Relaxed structures from a DFT study of SiMe3Cl adsorbed on amorphous SiO2 with 4.1 F per nm²

They can include metastable forms and reference structures, such as a clean host or a free molecule. Learned potentials proposed many of the starting structures, and made any amorphous part.

A slab (C3ClF6H15O54Si30), relaxed in r2SCAN+rVV10 with the first 34 atoms held:
109
Lattice="12.0481 0 0 -0.1842 12.0409 0 0 0 31" pbc="T T F"
H 6.495 8.504 5
H 1.397 2.37 5.221
H 5.891 4.253 5.189
H 11.44 11.547 5.236
O 0.269 11.591 5.618
O 0.771 2.226 5.933
O 8.161 3.645 6.092
H 10.633 4.226 6.212
Si 6.606 3.958 6.436
Si 6.571 8.685 6.449
Si 0.771 0.764 6.654
O 7.192 10.182 6.744
H 2.94 4.14 6.884
Si 9.444 3.98 7.027
O 5.941 2.668 7.147
O 7.549 7.546 7.092
O 5.076 8.57 7.086
O 2.237 0.405 7.21
O 6.488 5.182 7.481
O 9.145 0.083 7.704
O 11.695 0.874 7.784
O 9.067 5.368 7.81
O 3.884 10.753 7.875
O 9.703 2.679 7.951
Si 7.654 6.183 7.968
Si 7.948 10.878 8
Si 3.326 0.06 8.346
Si 10.2 1.178 8.301
Si 4.285 9.267 8.312
O 8.806 9.659 8.647
O 2.967 8.441 8.835
O 6.863 11.426 9.101
O 5.329 9.28 9.562
O 2.308 11.819 9.685
Si 3.014 4.297 8.329
O 3.006 5.892 8.473
O 4.47 1.164 8.659
Si 5.36 2.516 8.662
O 4.384 3.749 8.986
O 1.804 3.588 9.142
O 7.307 6.457 9.519
Si 2.846 7.026 9.579
O 6.54 2.62 9.781
O 10.349 1.093 9.902
Si 9.179 9.478 10.222
O 1.398 6.81 10.285
O 11.737 3.275 10.546
O 10.659 10.019 10.496
O 4.123 7.04 10.591
O 9.054 3.186 10.739
Si 1.306 3.316 10.661
O 9.004 7.962 10.739
Si 7.103 11.498 10.708
Si 10.46 2.366 10.908
Si 4.969 8.399 10.923
O 7.965 0.87 11.048
Si 7.622 2.446 10.97
Si 7.66 7.081 10.958
Si 1.998 0.294 11.13
O 8.143 10.347 11.1
O 1.961 1.925 11.207
O 0.31 11.823 11.341
O 6.404 7.954 11.522
O 1.688 4.587 11.621
Si 1.17 6.125 11.742
O 5.849 11.368 11.731
Si 11.408 10.615 11.795
O 4.001 9.268 11.879
O 7.979 5.926 12.034
O 11.701 6.114 12.35
O 0.235 9.367 12.335
O 2.73 11.616 12.261
O 10.714 1.837 12.404
O 7.136 2.816 12.469
O 1.917 7.189 12.733
O 10.358 11.258 12.868
Si 3.352 10.286 12.961
Si 1.131 8.488 13.358
Si 5.891 11.396 13.373
Si 10.256 0.709 13.455
Cl 4.379 3.95 13.468
Si 8.528 5.682 13.517
F 9.19 4.252 13.589
O 8.732 1.047 13.849
Si 7.375 1.931 13.813
O 6.185 0.85 13.936
Si 11.284 6.509 13.884
O 9.689 6.73 13.927
O 2.27 9.499 13.886
F 7.106 10.524 13.86
O 4.533 10.766 13.942
H 1.117 3.228 13.953
H 2.004 1.726 14.256
O 0.053 7.823 14.385
F 7.366 5.774 14.554
C 1.72 2.69 14.685
F 11.124 0.847 14.757
F 11.666 5.315 14.837
F 7.324 2.875 15.06
H 2.331 5.947 15.094
Si 3.23 3.647 15.188
H 1.085 2.495 15.553
C 2.825 5.336 15.851
H 4.533 1.702 15.974
H 3.735 5.855 16.159
C 4.261 2.675 16.388
H 5.181 3.204 16.64
H 2.159 5.266 16.714
H 3.699 2.506 17.311

A slab (C3ClF6H15O54Si30), relaxed in r2SCAN+rVV10 with the first 34 atoms held:
109
Lattice="12.0481 0 0 -0.1842 12.0409 0 0 0 31" pbc="T T F"
H 6.495 8.504 5
H 1.397 2.37 5.221
H 5.891 4.253 5.189
H 11.44 11.547 5.236
O 0.269 11.591 5.618
O 0.771 2.226 5.933
O 8.161 3.645 6.092
H 10.633 4.226 6.212
Si 6.606 3.958 6.436
Si 6.571 8.685 6.449
Si 0.771 0.764 6.654
O 7.192 10.182 6.744
H 2.94 4.14 6.884
Si 9.444 3.98 7.027
O 5.941 2.668 7.147
O 7.549 7.546 7.092
O 5.076 8.57 7.086
O 2.237 0.405 7.21
O 6.488 5.182 7.481
O 9.145 0.083 7.704
O 11.695 0.874 7.784
O 9.067 5.368 7.81
O 3.884 10.753 7.875
O 9.703 2.679 7.951
Si 7.654 6.183 7.968
Si 7.948 10.878 8
Si 3.326 0.06 8.346
Si 10.2 1.178 8.301
Si 4.285 9.267 8.312
O 8.806 9.659 8.647
O 2.967 8.441 8.835
O 6.863 11.426 9.101
O 5.329 9.28 9.562
O 2.308 11.819 9.685
Si 3.016 4.297 8.328
O 3.013 5.891 8.471
O 4.471 1.163 8.659
Si 5.36 2.514 8.661
O 4.384 3.747 8.989
O 1.805 3.584 9.137
O 7.303 6.456 9.517
Si 2.84 7.025 9.577
O 6.539 2.619 9.783
O 10.351 1.097 9.902
Si 9.179 9.478 10.224
O 1.388 6.795 10.268
O 11.74 3.279 10.548
O 10.658 10.018 10.505
O 4.115 7.041 10.594
O 9.054 3.187 10.743
Si 1.308 3.315 10.658
O 9 7.961 10.737
Si 7.103 11.498 10.709
Si 10.462 2.369 10.909
Si 4.965 8.4 10.923
O 7.968 0.87 11.049
Si 7.623 2.445 10.97
Si 7.657 7.081 10.956
Si 1.997 0.29 11.132
O 8.14 10.346 11.1
O 1.965 1.924 11.208
O 0.31 11.819 11.343
O 6.4 7.951 11.521
O 1.709 4.587 11.612
Si 1.169 6.124 11.736
O 5.848 11.376 11.73
Si 11.409 10.611 11.806
O 4.003 9.274 11.879
O 7.972 5.921 12.028
O 2.733 11.618 12.262
O 10.717 1.84 12.404
O 11.71 6.09 12.357
O 0.231 9.366 12.352
O 7.125 2.813 12.469
O 1.922 7.201 12.701
H 3.891 4.788 12.908
O 10.359 11.264 12.873
H 4.501 3.139 13.05
Si 3.352 10.285 12.965
Si 1.137 8.477 13.366
Si 5.892 11.398 13.373
Si 10.267 0.716 13.461
Si 8.536 5.689 13.508
C 4.345 4.074 13.595
F 9.184 4.253 13.581
Si 7.384 1.929 13.815
O 6.185 0.856 13.933
O 8.743 1.056 13.858
H 1.141 3.295 13.918
H 5.319 4.466 13.892
Si 11.289 6.492 13.893
O 9.693 6.741 13.904
O 2.272 9.497 13.887
F 7.112 10.533 13.856
O 4.535 10.77 13.942
H 2.026 1.82 14.335
O 0.064 7.801 14.387
F 7.371 5.78 14.544
C 1.745 2.816 14.69
F 11.143 0.86 14.756
F 11.609 5.286 14.844
F 7.303 2.886 15.049
Si 3.28 3.786 15.093
H 1.113 2.691 15.571
Cl 2.699 5.674 15.774
H 4.573 1.978 16.141
C 4.231 2.966 16.46
H 5.11 3.551 16.737
H 3.609 2.839 17.348

A slab (C3ClF6H15O54Si30), relaxed in r2SCAN+rVV10 with the first 34 atoms held:
109
Lattice="12.0481 0 0 -0.1842 12.0409 0 0 0 31" pbc="T T F"
H 6.495 8.504 5
H 1.397 2.37 5.221
H 5.891 4.253 5.189
H 11.44 11.547 5.236
O 0.269 11.591 5.618
O 0.771 2.226 5.933
O 8.161 3.645 6.092
H 10.633 4.226 6.212
Si 6.606 3.958 6.436
Si 6.571 8.685 6.449
Si 0.771 0.764 6.654
O 7.192 10.182 6.744
H 2.94 4.14 6.884
Si 9.444 3.98 7.027
O 5.941 2.668 7.147
O 7.549 7.546 7.092
O 5.076 8.57 7.086
O 2.237 0.405 7.21
O 6.488 5.182 7.481
O 9.145 0.083 7.704
O 11.695 0.874 7.784
O 9.067 5.368 7.81
O 3.884 10.753 7.875
O 9.703 2.679 7.951
Si 7.654 6.183 7.968
Si 7.948 10.878 8
Si 3.326 0.06 8.346
Si 10.2 1.178 8.301
Si 4.285 9.267 8.312
O 8.806 9.659 8.647
O 2.967 8.441 8.835
O 6.863 11.426 9.101
O 5.329 9.28 9.562
O 2.308 11.819 9.685
Si 3.003 4.295 8.331
O 2.991 5.889 8.483
O 4.472 1.163 8.659
Si 5.357 2.518 8.661
O 4.376 3.747 8.988
O 1.79 3.582 9.134
O 7.305 6.458 9.518
Si 2.836 7.029 9.584
O 6.536 2.628 9.783
O 10.35 1.097 9.903
Si 9.184 9.48 10.222
O 1.389 6.828 10.296
O 10.665 10.019 10.494
O 11.741 3.275 10.569
O 4.118 7.04 10.594
O 9.055 3.184 10.749
Si 1.311 3.314 10.664
O 9.004 7.964 10.739
Si 7.104 11.496 10.708
Si 10.463 2.362 10.92
Si 4.967 8.4 10.922
O 7.958 0.872 11.049
Si 7.621 2.448 10.969
Si 7.659 7.084 10.955
Si 2.003 0.296 11.133
O 8.149 10.351 11.099
O 1.983 1.926 11.189
O 0.315 11.827 11.345
O 6.402 7.952 11.522
O 1.722 4.598 11.597
Si 1.172 6.123 11.747
O 5.85 11.36 11.73
Si 11.417 10.612 11.794
O 4.001 9.265 11.883
O 7.974 5.923 12.028
O 0.249 9.362 12.323
O 2.741 11.614 12.255
O 10.708 1.823 12.411
O 11.711 6.094 12.369
O 7.122 2.816 12.47
O 1.924 7.18 12.743
O 10.362 11.245 12.867
H 4.479 3.192 13.026
H 3.887 4.854 13.036
Si 3.353 10.287 12.963
Si 1.136 8.486 13.358
Si 5.892 11.39 13.371
Si 10.259 0.694 13.464
Si 8.537 5.689 13.507
F 9.19 4.255 13.586
C 4.332 4.073 13.654
O 8.729 1.034 13.846
Si 7.38 1.919 13.807
O 6.177 0.852 13.922
Si 11.284 6.51 13.897
O 9.688 6.745 13.909
O 2.273 9.498 13.887
F 7.111 10.527 13.863
O 4.537 10.759 13.944
H 5.312 4.427 13.983
Cl 1.555 2.717 14.449
O 0.053 7.83 14.383
F 7.369 5.778 14.543
F 11.106 0.818 14.776
F 11.63 5.341 14.884
F 7.305 2.873 15.048
Si 3.276 3.684 15.133
H 2.294 5.949 15.296
H 4.344 1.562 15.796
C 2.753 5.247 15.993
C 4.109 2.503 16.298
H 3.627 5.736 16.432
H 5.043 2.928 16.672
H 2.036 5.047 16.791
H 3.465 2.281 17.15

A slab (C3ClF6H15O54Si30), relaxed in r2SCAN+rVV10 with the first 34 atoms held:
109
Lattice="12.0481 0 0 -0.1842 12.0409 0 0 0 31" pbc="T T F"
H 6.495 8.504 5
H 1.397 2.37 5.221
H 5.891 4.253 5.189
H 11.44 11.547 5.236
O 0.269 11.591 5.618
O 0.771 2.226 5.933
O 8.161 3.645 6.092
H 10.633 4.226 6.212
Si 6.606 3.958 6.436
Si 6.571 8.685 6.449
Si 0.771 0.764 6.654
O 7.192 10.182 6.744
H 2.94 4.14 6.884
Si 9.444 3.98 7.027
O 5.941 2.668 7.147
O 7.549 7.546 7.092
O 5.076 8.57 7.086
O 2.237 0.405 7.21
O 6.488 5.182 7.481
O 9.145 0.083 7.704
O 11.695 0.874 7.784
O 9.067 5.368 7.81
O 3.884 10.753 7.875
O 9.703 2.679 7.951
Si 7.654 6.183 7.968
Si 7.948 10.878 8
Si 3.326 0.06 8.346
Si 10.2 1.178 8.301
Si 4.285 9.267 8.312
O 8.806 9.659 8.647
O 2.967 8.441 8.835
O 6.863 11.426 9.101
O 5.329 9.28 9.562
O 2.308 11.819 9.685
Si 3.016 4.297 8.329
O 3.015 5.892 8.47
O 4.471 1.163 8.66
Si 5.361 2.514 8.661
O 4.384 3.747 8.99
O 1.805 3.586 9.138
O 7.303 6.457 9.518
Si 2.841 7.025 9.577
O 6.539 2.619 9.783
O 10.351 1.097 9.902
Si 9.18 9.478 10.224
O 1.388 6.794 10.268
O 11.74 3.279 10.548
O 10.659 10.018 10.504
O 4.115 7.041 10.594
O 9.054 3.187 10.743
Si 1.309 3.315 10.659
O 9.001 7.961 10.737
Si 7.104 11.498 10.709
Si 10.463 2.369 10.91
Si 4.966 8.4 10.923
O 7.969 0.87 11.049
Si 7.624 2.445 10.97
Si 7.657 7.081 10.956
Si 1.997 0.291 11.132
O 8.141 10.346 11.1
O 1.966 1.925 11.209
O 0.31 11.821 11.343
O 6.4 7.952 11.521
O 1.709 4.587 11.614
Si 1.169 6.125 11.737
O 5.849 11.376 11.731
Si 11.41 10.611 11.805
O 4.004 9.274 11.879
O 7.972 5.922 12.028
O 0.234 9.367 12.35
O 2.733 11.618 12.262
O 10.718 1.84 12.404
O 11.71 6.091 12.358
O 7.126 2.812 12.469
O 1.922 7.201 12.701
H 3.889 4.787 12.902
O 10.361 11.263 12.873
Si 3.352 10.285 12.966
H 4.505 3.141 13.065
Si 1.137 8.478 13.365
Si 5.893 11.398 13.374
Si 10.269 0.715 13.461
Si 8.537 5.691 13.508
C 4.348 4.084 13.597
F 9.187 4.255 13.581
Si 7.386 1.928 13.815
O 6.187 0.856 13.934
O 8.745 1.054 13.857
H 1.149 3.303 13.933
H 5.321 4.483 13.886
Si 11.288 6.495 13.893
O 9.693 6.744 13.903
O 2.273 9.497 13.887
F 7.112 10.532 13.856
O 4.535 10.77 13.942
H 2.034 1.833 14.367
O 0.063 7.804 14.386
F 7.371 5.78 14.545
C 1.753 2.834 14.711
F 11.146 0.86 14.756
F 11.606 5.29 14.847
F 7.308 2.886 15.049
Si 3.289 3.809 15.101
H 1.122 2.718 15.593
Cl 2.708 5.7 15.77
H 4.592 2.014 16.157
C 4.25 3.004 16.47
H 5.129 3.594 16.733
H 3.636 2.884 17.363
